Relaxed surfaces of Ag2Sr4HgCd3V6O24 (P1)

Miller indices refer to the conventional cell with roughly a = 9.5 Å, b = 9.5 Å, c = 7.1 Å, alpha = 106.8°, beta = 106.8°, gamma = 93.4°. A slab's termination, or an adsorbate's site, needn't be the most stable one. Unless it was free, the lattice is the bulk crystal's, which may come from another functional.

A (10-1) slab (4 Ag, 6 Cd, 2 Hg, 48 O, 8 Sr and 12 V atoms), relaxed in r2SCAN with the first 37 atoms held:
80
Lattice="9.4358 0 0 2.8448 9.8945 0 0 0 29.0475" pbc="T T F"
Sr 3.521 0.547 11.96
Sr 6.336 3.013 11.971
O 1.218 4.144 12.048
V 6.772 6.762 12.078
Sr 3.419 8.261 12.141
V 2.939 4.297 12.17
O 8.495 6.852 12.24
O 8.542 1.989 12.615
O 6.219 5.306 12.768
O 5.939 8.103 12.827
O 1.335 0.527 13.604
Hg 9.578 8.475 13.644
O 3.4 4.216 13.807
Ag 9.238 4.904 13.806
O 5.091 0.084 13.972
V 9.328 1.418 14.023
O 2.152 7.433 14.066
O 5.889 2.739 14.371
O 8.306 0.344 14.831
Cd 5.466 4.906 14.859
V 5.268 1.365 15.145
O 9.686 2.761 15.075
Sr 5.573 9.046 15.145
O 7.592 5.617 15.402
V 2.679 6.794 15.548
O 4.412 6.757 15.535
O 3.636 1.419 15.661
Cd 2.413 3.224 15.658
O 9.241 7.836 15.841
O 1.895 5.343 15.949
V 8.095 6.804 16.542
O 6.121 0.976 16.559
O 4.564 3.928 16.713
Ag 8.19 3.292 16.814
O 2.46 7.753 16.958
O 6.765 7.82 17.024
Cd 10.701 9.58 16.975
O 7.129 3.03 7.519
O 1.07 0.412 7.851
O 7.265 5.798 7.862
Sr 5.353 1.581 8.498
V 7.233 4.257 8.612
Cd 7.499 7.757 8.664
O 6.399 9.667 8.849
O 9.229 9.007 8.91
V 4.635 9.558 9.069
O 4.073 7.927 9.321
O 5.689 3.982 9.483
Cd 4.62 5.875 9.631
O 8.041 1.053 9.779
O 8.527 4.018 9.778
V 9.876 9.75 10.329
O 6.483 6.809 10.413
O 1.471 0.508 10.611
Cd 9.669 2.326 10.703
Ag 9.673 5.802 10.663
O 5.69 0.797 10.928
O 3.719 2.979 11.419
O 3.391 5.809 11.436
O 10.562 8.705 11.508
O 8.989 1.315 17.829
O 1.772 2.941 17.81
O 8.924 6.002 17.794
O 2.065 0.131 18.284
Sr 4.536 0.371 18.308
V 4.994 4.018 18.36
O 6.768 4.244 18.547
Sr 1.684 5.281 18.47
V 1.078 1.563 18.551
Sr 4.223 7.725 18.618
O 9.416 9.042 18.874
O 4.137 5.359 18.997
O 4.559 2.615 19.124
Hg 7.644 5.607 19.749
O 11.415 7.37 19.783
O 0.869 1.898 20.195
V 9.95 8.134 20.23
O 8.691 6.974 20.756
Ag 8.839 0.639 20.93
O 10.233 9.19 21.501
